Relaxed structures: monolayer ZrSe2 on Ca2N

The learned potential PET-MAD placed the sheet on the contact. DFT then relaxed the sheet and the contact's outer planes.

The sheet on a slab of the contact (Ca52N26Se24Zr12), relaxed in r2SCAN+rVV10:
114
Lattice="0 13.1369 0 -11.3769 -6.5685 0 0 0 28.4403" pbc="T T F"
Ca -8.752 -4.042 6.988
Ca -6.126 -1.516 6.988
Ca -9.627 -0.505 6.988
Ca 0 0 6.988
Ca -3.501 1.011 6.988
Ca -7.001 2.021 6.988
Ca -10.502 3.032 6.988
Ca -0.875 3.537 6.988
Ca -4.376 4.547 6.988
Ca -7.876 5.558 6.988
Ca -1.75 7.074 6.988
Ca -5.251 8.084 6.988
Ca -2.625 10.611 6.988
N -6.71 -3.537 8.14
N -10.21 -2.526 8.14
N -4.084 -1.011 8.14
N -7.585 0 8.14
N -11.085 1.01 8.14
N -1.459 1.516 8.14
N -4.959 2.526 8.14
N -8.46 3.537 8.14
N -2.334 5.053 8.14
N -5.834 6.063 8.14
N -9.335 7.074 8.14
N -3.209 8.589 8.14
N -0.583 11.116 8.14
Ca -10.794 -4.547 9.46
Ca -8.168 -2.021 9.46
Ca -2.042 -0.505 9.46
Ca -5.543 0.505 9.46
Ca -9.043 1.516 9.46
Ca -2.917 3.032 9.46
Ca -6.418 4.042 9.46
Ca -9.918 5.053 9.46
Ca -0.292 5.558 9.46
Ca -3.792 6.569 9.46
Ca -7.293 7.579 9.46
Ca -1.167 9.095 9.46
Ca -4.668 10.105 9.46
Ca -6.736 -3.547 13.203
Ca -4.022 -1.021 13.197
Ca -3.194 8.502 13.207
Ca -10.223 -2.525 13.318
Ca -7.57 0.026 13.257
Ca -11.074 0.953 13.296
Ca -1.392 1.497 13.314
Ca -4.909 2.507 13.288
Ca -8.438 3.507 13.31
Ca -2.321 4.98 13.323
Ca -5.86 6 13.268
Ca -9.334 7.056 13.293
Ca -0.515 11.055 13.258
N -4.654 10.071 14.413
N -8.14 -1.995 14.487
N -1.979 -0.579 14.482
N -5.474 0.493 14.466
N -9.013 1.496 14.504
N -6.406 4.012 14.504
N -9.894 5.007 14.5
N -3.827 6.518 14.496
N -7.314 7.575 14.473
N -1.157 9.014 14.474
N -10.764 -4.568 14.559
N -2.884 2.984 14.56
N -0.287 5.529 14.566
Ca -6.058 -1.509 15.59
Ca -5.298 8.079 15.607
Ca -2.609 10.511 15.594
Ca -8.749 -3.974 15.726
Ca -3.383 0.936 15.715
Ca -1.813 6.982 15.74
Ca -9.58 -0.481 15.772
Ca -6.897 2.018 15.766
Ca -10.496 2.923 15.773
Ca -4.4 4.511 15.776
Ca -7.917 5.572 15.783
Ca -11.33 6.482 15.766
Ca -0.847 3.503 15.861
Se -10.251 -2.073 18.149
Se -8.409 1.258 18.14
Se -6.421 4.606 18.128
Se -10.29 4.663 18.124
Se -2.619 4.678 18.143
Se -4.681 1.357 18.216
Se -0.894 1.354 18.151
Se -8.348 7.797 18.201
Se -0.704 7.946 18.196
Se -6.491 -2.052 18.323
Se -4.478 7.923 18.305
Se -2.744 11.243 18.316
Zr -10.23 0.156 19.834
Zr -8.37 3.512 19.767
Zr -0.798 3.512 19.845
Zr -4.555 3.586 19.832
Zr -10.341 6.789 19.825
Zr -8.416 -3.167 19.893
Zr -6.526 0.226 19.883
Zr -2.757 0.318 19.898
Zr -6.448 6.761 19.866
Zr -2.565 6.814 19.888
Zr -0.752 10.114 19.864
Zr -4.57 10.079 19.992
Se -10.235 2.405 21.34
Se -6.488 2.448 21.347
Se -8.39 5.681 21.335
Se -10.314 -4.191 21.423
Se -8.386 -0.93 21.416
Se -2.702 2.473 21.43
Se -4.524 5.725 21.407
Se -0.738 5.681 21.43
Se -0.827 12.305 21.403
Se -4.619 -0.832 21.462
Se -6.483 8.932 21.455
Se -2.622 9.002 21.454

The sheet on a slab of the contact (Ca76N38Se32Zr16), relaxed in r2SCAN+rVV10:
162
Lattice="15.1692 0 0 -7.5846 13.1369 0 0 0 28.67" pbc="T T F"
Ca 0 0 7.02
Ca 5.988 0.691 7.02
Ca 11.976 1.383 7.02
Ca 2.794 2.074 7.02
Ca 8.782 2.766 7.02
Ca -0.399 3.457 7.02
Ca 5.589 4.149 7.02
Ca 11.576 4.84 7.02
Ca 2.395 5.531 7.02
Ca 8.383 6.223 7.02
Ca -0.798 6.914 7.02
Ca 5.189 7.606 7.02
Ca -3.992 8.297 7.02
Ca 1.996 8.988 7.02
Ca 7.984 9.68 7.02
Ca -1.198 10.371 7.02
Ca 4.79 11.063 7.02
Ca -4.391 11.754 7.02
Ca 1.597 12.446 7.02
N 3.992 0.461 8.228
N 9.98 1.152 8.228
N 0.798 1.844 8.228
N 6.786 2.535 8.228
N 12.774 3.227 8.228
N 3.593 3.918 8.228
N 9.581 4.609 8.228
N 0.399 5.301 8.228
N 6.387 5.992 8.228
N -2.794 6.684 8.228
N 3.193 7.375 8.228
N 9.181 8.066 8.228
N 0 8.758 8.228
N 5.988 9.449 8.228
N -3.194 10.141 8.228
N 2.794 10.832 8.228
N -6.387 11.524 8.228
N -0.399 12.215 8.228
N 5.589 12.906 8.228
Ca 1.996 0.231 9.559
Ca 7.984 0.922 9.559
Ca 13.972 1.613 9.559
Ca 4.79 2.305 9.559
Ca 10.778 2.996 9.559
Ca 1.597 3.688 9.559
Ca 7.585 4.379 9.559
Ca -1.597 5.07 9.559
Ca 4.391 5.762 9.559
Ca 10.379 6.453 9.559
Ca 1.198 7.145 9.559
Ca 7.185 7.836 9.559
Ca -1.996 8.527 9.559
Ca 3.992 9.219 9.559
Ca -5.19 9.91 9.559
Ca 0.798 10.602 9.559
Ca 6.786 11.293 9.559
Ca -2.395 11.985 9.559
Ca 3.593 12.676 9.559
Ca 6.756 2.487 13.348
Ca 3.532 3.917 13.349
Ca 6.382 5.995 13.349
Ca 5.556 12.892 13.335
Ca 3.946 0.433 13.399
Ca 9.933 1.153 13.381
Ca 0.789 1.833 13.38
Ca 12.748 3.222 13.391
Ca 9.567 4.589 13.399
Ca 0.362 5.274 13.388
Ca -2.848 6.646 13.366
Ca 3.157 7.378 13.399
Ca 9.142 8.061 13.389
Ca -0.002 8.736 13.365
Ca 5.948 9.412 13.38
Ca -3.235 10.155 13.366
Ca 2.75 10.818 13.391
Ca -6.413 11.496 13.39
Ca -0.419 12.201 13.388
N 7.927 0.897 14.64
N 13.98 1.586 14.628
N 4.732 2.283 14.629
N 1.57 3.696 14.64
N 7.572 4.344 14.628
N 4.365 5.773 14.63
N 7.172 7.803 14.641
N -2.028 8.513 14.609
N 6.723 11.248 14.627
N 3.55 12.703 14.628
N 1.975 0.215 14.692
N 10.74 2.99 14.694
N -1.647 5.021 14.66
N 10.353 6.455 14.673
N 1.148 7.125 14.672
N 3.954 9.194 14.693
N -5.243 9.926 14.66
N 0.805 10.587 14.658
N -2.416 11.956 14.674
Ca 5.557 4.135 15.736
Ca 12 1.406 15.842
Ca -0.889 6.865 15.832
Ca -4.025 8.35 15.837
Ca -1.17 10.325 15.834
Ca 4.698 11.078 15.84
Ca 7.557 13.054 15.836
Ca 5.905 0.671 15.925
Ca 2.737 2.103 15.93
Ca 8.723 2.704 15.928
Ca 2.382 5.56 15.927
Ca 8.381 6.165 15.925
Ca 5.208 7.59 15.931
Ca -0.394 3.417 15.952
Ca 11.515 4.84 15.991
Ca 1.966 8.939 15.988
Ca 7.91 9.643 15.952
Ca -4.397 11.755 15.991
Ca 1.568 12.473 15.954
Se 3.713 0.784 18.34
Se 9.358 4.192 18.343
Se 3.584 7.375 18.34
Se 7.51 0.829 18.376
Se 11.167 0.769 18.437
Se -0.153 0.925 18.441
Se -2.015 4.103 18.381
Se 1.728 4.066 18.374
Se -3.902 7.334 18.447
Se 7.42 7.454 18.376
Se 5.643 10.649 18.438
Se -5.841 10.674 18.383
Se -2.104 10.691 18.449
Se 1.758 10.708 18.382
Se 5.552 4.114 18.487
Se -0.093 7.455 18.451
Zr 11.233 3.028 20.034
Zr 3.653 9.578 20.033
Zr -5.813 12.877 20.034
Zr -0.151 3.046 20.12
Zr 3.649 2.985 20.057
Zr 7.482 3.033 20.058
Zr -2.005 6.302 20.088
Zr 1.767 6.286 20.073
Zr 5.525 6.329 20.056
Zr 9.325 6.311 20.074
Zr -3.944 9.565 20.09
Zr -0.149 9.614 20.089
Zr 7.478 9.59 20.121
Zr 1.746 12.849 20.121
Zr -2.02 12.888 20.071
Zr 5.552 12.872 20.065
Se 1.761 1.912 21.612
Se 5.572 1.941 21.602
Se 9.356 1.935 21.612
Se 13.107 1.924 21.613
Se 3.661 5.185 21.602
Se 7.424 5.22 21.602
Se 11.236 5.205 21.595
Se -2.032 8.493 21.635
Se 1.766 8.494 21.595
Se 5.539 8.501 21.611
Se -3.93 11.785 21.595
Se 3.672 11.753 21.613
Se 7.463 11.806 21.614
Se -0.123 5.225 21.656
Se 9.35 8.476 21.658
Se -0.156 11.784 21.655
